Relaxed structures from a DFT study of these cases:
- Pt (Fm-3m)
- pseudomorphic Pt on V(110)

They can include metastable forms and reference structures, such as a clean host or a free molecule. Learned potentials proposed many of the starting structures, and made any amorphous part.

Whole layers (PtV8, net moment 1 μB), relaxed in r2SCAN+rVV10 with the first 2 atoms held:
9
Lattice="2.5766 0 0 1.7177 2.4292 0 0 0 36.7" pbc="T T F"
V 0 0 2
V 0.859 1.215 4.104
V 0.002 0.001 6.195
V 0.864 1.219 8.301
V 0.006 0.008 10.399
V 0.868 1.221 12.519
V 0.012 0.003 14.599
V 3.439 1.221 16.685
Pt 2.108 2.161 18.776

Whole layers (PtV8), relaxed in PBEsol with the first 2 atoms held:
9
Lattice="2.5623 0 0 1.7082 2.4158 0 0 0 36.4963" pbc="T T F"
V 0 0 1.989
V 0.854 1.208 4.081
V 0.003 0.001 6.149
V 0.861 1.212 8.244
V 0.009 0.007 10.328
V 0.869 1.214 12.436
V 0.018 0.005 14.508
V 3.423 1.22 16.579
Pt 2.105 2.151 18.669

Whole layers (PtV8), relaxed in rev-vdW-DF2 with the first 2 atoms held:
9
Lattice="2.5773 0 0 1.7182 2.4299 0 0 0 36.7099" pbc="T T F"
V 0 0 2.001
V 0.859 1.215 4.105
V 0.005 0.002 6.187
V 0.87 1.221 8.293
V 0.015 0.01 10.391
V 0.882 1.225 12.511
V 0.027 0.008 14.595
V 0.876 1.23 16.678
Pt 2.131 2.164 18.787

Whole layers (PtV8), relaxed in RPBE with the first 2 atoms held:
9
Lattice="2.6165 0 0 1.7443 2.4669 0 0 0 37.2685" pbc="T T F"
V 0 0 2.031
V 0.872 1.233 4.167
V 0.004 0.001 6.278
V 0.879 1.237 8.418
V 0.01 0.005 10.549
V 0.887 1.237 12.699
V 0.018 0.002 14.816
V 0.88 1.242 16.924
Pt 2.152 2.193 19.044

Whole layers (Pt2V8), relaxed in PBEsol with the first 2 atoms held:
10
Lattice="2.5623 0 0 1.7082 2.4158 0 0 0 36.4963" pbc="T T F"
V 0 0 1.989
V 0.854 1.208 4.081
V 1.709 2.412 6.152
V 0.853 1.2 8.244
V 1.705 2.405 10.333
V 0.856 1.189 12.441
V 1.72 2.388 14.505
V 0.879 1.171 16.585
Pt 2.095 2.123 18.662
Pt 1.713 0.572 21.064

Whole layers (Pt2V8), relaxed in rev-vdW-DF2 with the first 2 atoms held:
10
Lattice="2.5773 0 0 1.7182 2.4299 0 0 0 36.7099" pbc="T T F"
V 0 0 2
V 0.859 1.215 4.105
V 4.294 2.429 6.188
V 3.432 1.213 8.291
V 4.286 2.426 10.392
V 0.852 1.205 12.511
V 1.719 2.411 14.587
V 0.871 1.188 16.678
Pt 2.093 2.146 18.77
Pt 1.72 0.571 21.212

Whole layers (Pt2V8), relaxed in RPBE with the first 2 atoms held:
10
Lattice="2.6165 0 0 1.7443 2.4669 0 0 0 37.2685" pbc="T T F"
V 0 0 2.031
V 0.872 1.233 4.167
V 1.744 2.463 6.281
V 0.869 1.226 8.419
V 4.353 2.457 10.555
V 0.868 1.216 12.706
V 1.752 2.439 14.816
V 0.897 1.192 16.93
Pt 2.134 2.169 19.032
Pt 1.764 0.562 21.493

Whole layers (Pt2V8, net moment 1.1 μB), relaxed in r2SCAN+rVV10 with the first 2 atoms held:
10
Lattice="2.5766 0 0 1.7177 2.4292 0 0 0 36.7" pbc="T T F"
V 0 0 2
V 0.859 1.215 4.104
V 0.001 0.001 6.198
V 3.435 1.219 8.3
V 2.574 0.009 10.406
V 3.437 1.224 12.524
V 0.014 0.001 14.599
V 0.891 1.204 16.676
Pt 2.086 2.181 18.75
Pt 3.365 1.299 21.154

Whole layers (Pt2V8, net moment 1.2 μB), relaxed in r2SCAN+rVV10 with the first 2 atoms held:
10
Lattice="2.5766 0 0 1.7177 2.4292 0 0 0 36.7" pbc="T T F"
V 0 0 2
V 0.859 1.215 4.104
V 1.717 2.425 6.198
V 0.853 1.206 8.301
V 4.282 2.416 10.407
V 0.847 1.193 12.525
V 1.719 2.393 14.599
V 0.879 1.162 16.68
Pt 2.074 2.139 18.752
Pt 1.705 0.555 21.167

Whole layers (Pt3V8, net moment 1.1 μB), relaxed in r2SCAN+rVV10 with the first 2 atoms held:
11
Lattice="2.5766 0 0 1.7177 2.4292 0 0 0 36.7" pbc="T T F"
V 0 0 2
V 0.859 1.215 4.104
V 1.718 2.429 6.198
V 3.434 1.215 8.301
V 2.573 0.003 10.405
V 3.433 1.218 12.524
V 1.723 2.424 14.599
V 0.87 1.196 16.671
Pt 2.014 2.235 18.777
Pt 3.298 2.267 21.205
Pt 1.997 2.319 23.608

Whole layers (Pt3V8), relaxed in PBEsol with the first 2 atoms held:
11
Lattice="2.5623 0 0 1.7082 2.4158 0 0 0 36.4963" pbc="T T F"
V 0 0 1.989
V 0.854 1.208 4.081
V 1.71 2.413 6.151
V 0.857 1.202 8.244
V 1.711 2.407 10.332
V 0.86 1.192 12.443
V 1.719 2.392 14.506
V 0.876 1.174 16.577
Pt 2.092 2.126 18.683
Pt 1.744 0.553 21.063
Pt 3.064 1.429 23.377

Whole layers (Pt3V8), relaxed in rev-vdW-DF2 with the first 2 atoms held:
11
Lattice="2.5773 0 0 1.7182 2.4299 0 0 0 36.7099" pbc="T T F"
V 0 0 2
V 0.859 1.215 4.105
V 4.293 2.427 6.189
V 3.427 1.207 8.294
V 4.276 2.416 10.396
V 3.414 1.191 12.521
V 1.698 2.395 14.596
V 0.848 1.17 16.678
Pt 2.07 2.128 18.798
Pt 1.724 0.543 21.214
Pt 3.058 1.422 23.564

Whole layers (Pt3V8), relaxed in RPBE with the first 2 atoms held:
11
Lattice="2.6165 0 0 1.7443 2.4669 0 0 0 37.2685" pbc="T T F"
V 0 0 2.031
V 0.872 1.233 4.167
V 1.747 2.465 6.279
V 0.876 1.23 8.416
V 1.747 2.463 10.548
V 0.878 1.225 12.699
V 1.759 2.449 14.809
V 0.902 1.202 16.915
Pt 2.144 2.173 19.047
Pt 1.795 0.558 21.479
Pt 3.15 1.444 23.838

Whole layers (Pt3V8, net moment 1.1 μB), relaxed in r2SCAN+rVV10 with the first 2 atoms held:
11
Lattice="2.5766 0 0 1.7177 2.4292 0 0 0 36.7" pbc="T T F"
V 0 0 2
V 0.859 1.215 4.104
V 4.292 2.429 6.197
V 3.427 1.213 8.301
V 4.279 2.427 10.404
V 3.421 1.21 12.526
V 1.713 2.417 14.598
V 0.864 1.197 16.674
Pt 2.058 2.176 18.775
Pt 3.246 1.345 21.15
Pt 1.913 0.47 23.468

Whole layers (Pt3V8, net moment 1.1 μB), relaxed in r2SCAN+rVV10 with the first 2 atoms held:
11
Lattice="2.5766 0 0 1.7177 2.4292 0 0 0 36.7" pbc="T T F"
V 0 0 2
V 0.859 1.215 4.104
V 1.717 2.424 6.197
V 0.857 1.198 8.301
V 1.714 2.4 10.404
V 0.849 1.178 12.526
V 1.697 2.394 14.598
V 3.408 1.181 16.674
Pt 2.224 0.194 18.775
Pt 1.042 1.025 21.151
Pt 2.375 1.9 23.468

Whole layers (Pt3V8, net moment 1.1 μB), relaxed in r2SCAN+rVV10 with the first 2 atoms held:
11
Lattice="2.5766 0 0 1.7177 2.4292 0 0 0 36.7" pbc="T T F"
V 0 0 2
V 0.859 1.215 4.104
V 1.719 2.429 6.197
V 0.86 1.216 8.302
V 2.576 0.004 10.405
V 3.437 1.218 12.527
V 1.729 2.426 14.601
V 0.889 1.199 16.677
Pt 2.083 2.177 18.782
Pt 1.744 0.591 21.165
Pt 3.081 1.472 23.483

Whole layers (PtV8, net moment 2.6 μB), relaxed in r2SCAN+rVV10 with the first 2 atoms held:
9
Lattice="2.5766 0 0 1.7177 2.4292 0 0 0 36.7" pbc="T T F"
V 0 0 2
V 0.859 1.215 4.104
V 0.003 0.001 6.198
V 0.865 1.218 8.302
V 0.007 0.008 10.414
V 3.439 1.229 12.508
V 2.569 0.023 14.542
Pt 3.213 1.39 16.724
V 1.88 2.333 18.885

Whole layers (PtV8, net moment 2.6 μB), relaxed in r2SCAN+rVV10 with the first 2 atoms held:
9
Lattice="2.5766 0 0 1.7177 2.4292 0 0 0 36.7" pbc="T T F"
V 0 0 2
V 0.859 1.215 4.104
V 2.575 0 6.197
V 3.431 1.214 8.302
V 4.289 2.427 10.413
V 0.858 1.208 12.508
V 1.728 2.414 14.541
Pt 1.083 1.048 16.723
V 2.415 0.106 18.884

Whole layers (PtV8), relaxed in PBEsol with the first 2 atoms held:
9
Lattice="2.5623 0 0 1.7082 2.4158 0 0 0 36.4963" pbc="T T F"
V 0 0 1.989
V 0.854 1.208 4.081
V 1.71 2.415 6.152
V 0.859 1.207 8.246
V 2.564 0.003 10.341
V 3.41 1.216 12.423
V 2.547 0.014 14.468
Pt 3.087 1.445 16.648
V 1.786 2.365 18.805

Whole layers (PtV8), relaxed in rev-vdW-DF2 with the first 2 atoms held:
9
Lattice="2.5773 0 0 1.7182 2.4299 0 0 0 36.7099" pbc="T T F"
V 0 0 2.001
V 0.859 1.215 4.105
V 1.721 2.43 6.189
V 0.866 1.215 8.294
V 0.004 0.006 10.402
V 3.434 1.226 12.496
V 2.566 0.017 14.553
Pt 3.109 1.456 16.75
V 1.802 2.38 18.931

Whole layers (PtV8, net moment 0.5 μB), relaxed in RPBE with the first 2 atoms held:
9
Lattice="2.6165 0 0 1.7443 2.4669 0 0 0 37.2685" pbc="T T F"
V 0 0 2.031
V 0.872 1.233 4.167
V 1.747 2.466 6.281
V 0.878 1.232 8.421
V 0.004 0.001 10.561
V 3.487 1.238 12.689
V 2.602 0.014 14.763
Pt 3.187 1.451 16.981
V 1.839 2.404 19.17
